Relaxed surfaces of Sr3CaMn3TiO12 (Pma2)

Miller indices refer to the conventional cell with roughly a = 7.8 Å, b = 7.7 Å, c = 7.7 Å. A slab's termination, or an adsorbate's site, needn't be the most stable one. Unless it was free, the lattice is the bulk crystal's, which may come from another functional.

A (100) slab (4 Ca, 12 Mn, 48 O, 12 Sr and 4 Ti atoms), relaxed in r2SCAN with the first 31 atoms held:
80
Lattice="7.5856 0 0 0 7.6381 0 0 0 28.8964" pbc="T T F"
O 1.891 1.935 13.233
O 5.727 5.707 13.2
O 3.793 0.013 13.399
Mn 0 1.899 13.399
Mn 3.793 1.894 13.399
O 0 3.791 13.399
O 3.793 3.759 13.399
Mn 0 5.69 13.399
Ti 3.793 5.682 13.399
O 0 7.624 13.399
O 5.694 1.935 13.565
O 1.858 5.707 13.598
Sr 1.877 0.005 15.299
O 0.128 1.898 15.299
O 3.655 1.893 15.299
Sr 1.875 3.772 15.299
Ca 5.722 3.755 15.299
O 7.336 5.647 15.299
O 4.006 5.657 15.299
Sr 5.704 7.637 15.299
O 5.694 1.935 17.032
O 1.858 5.707 16.999
O 3.793 0.013 17.198
Mn 0 1.899 17.198
Mn 3.793 1.894 17.198
O 0 3.791 17.198
O 3.793 3.759 17.198
Mn 0 5.69 17.198
Ti 3.793 5.682 17.198
O 0 7.624 17.198
O 5.727 5.707 17.397
O 3.926 5.66 7.613
O 0.05 1.899 7.686
O 3.733 1.883 7.683
O 7.456 5.66 7.69
Sr 1.881 0.023 7.837
Sr 1.887 3.765 7.816
Sr 5.694 7.613 7.82
Ca 5.71 3.855 8.046
O 1.859 5.712 9.414
Mn 3.795 1.894 9.544
O 5.695 1.923 9.483
Mn 7.584 1.896 9.547
Ti 3.775 5.696 9.521
O 3.799 0.008 9.562
O 0.005 3.79 9.585
O 3.798 3.756 9.555
Mn 0.005 5.696 9.554
O 7.578 7.618 9.572
O 1.893 1.91 9.669
O 5.725 5.683 9.697
Sr 1.882 0 11.534
Sr 5.708 0.006 11.527
O 3.894 1.896 11.513
O 7.493 1.9 11.515
Sr 5.705 3.769 11.546
O 0.217 5.653 11.513
O 3.609 5.657 11.476
Ca 1.857 3.754 11.572
O 1.901 1.924 17.383
O 7.455 1.838 19.082
O 3.997 1.861 19.095
O 0.265 5.618 19.1
O 3.616 5.671 19.145
Sr 1.884 0.006 19.164
Sr 5.704 3.793 19.197
Sr 5.697 7.609 19.213
Ca 1.886 3.78 19.351
O 1.957 1.893 20.825
Mn 3.776 1.9 20.87
Mn 7.529 1.928 20.867
O 0.065 3.714 20.941
Mn 0.002 5.75 20.877
O 5.768 5.676 20.907
O 3.803 3.723 20.991
Ti 3.715 5.729 20.983
O 0.043 7.544 20.955
O 3.803 7.621 21.023
O 5.76 1.852 21.112
O 1.885 5.647 21.18
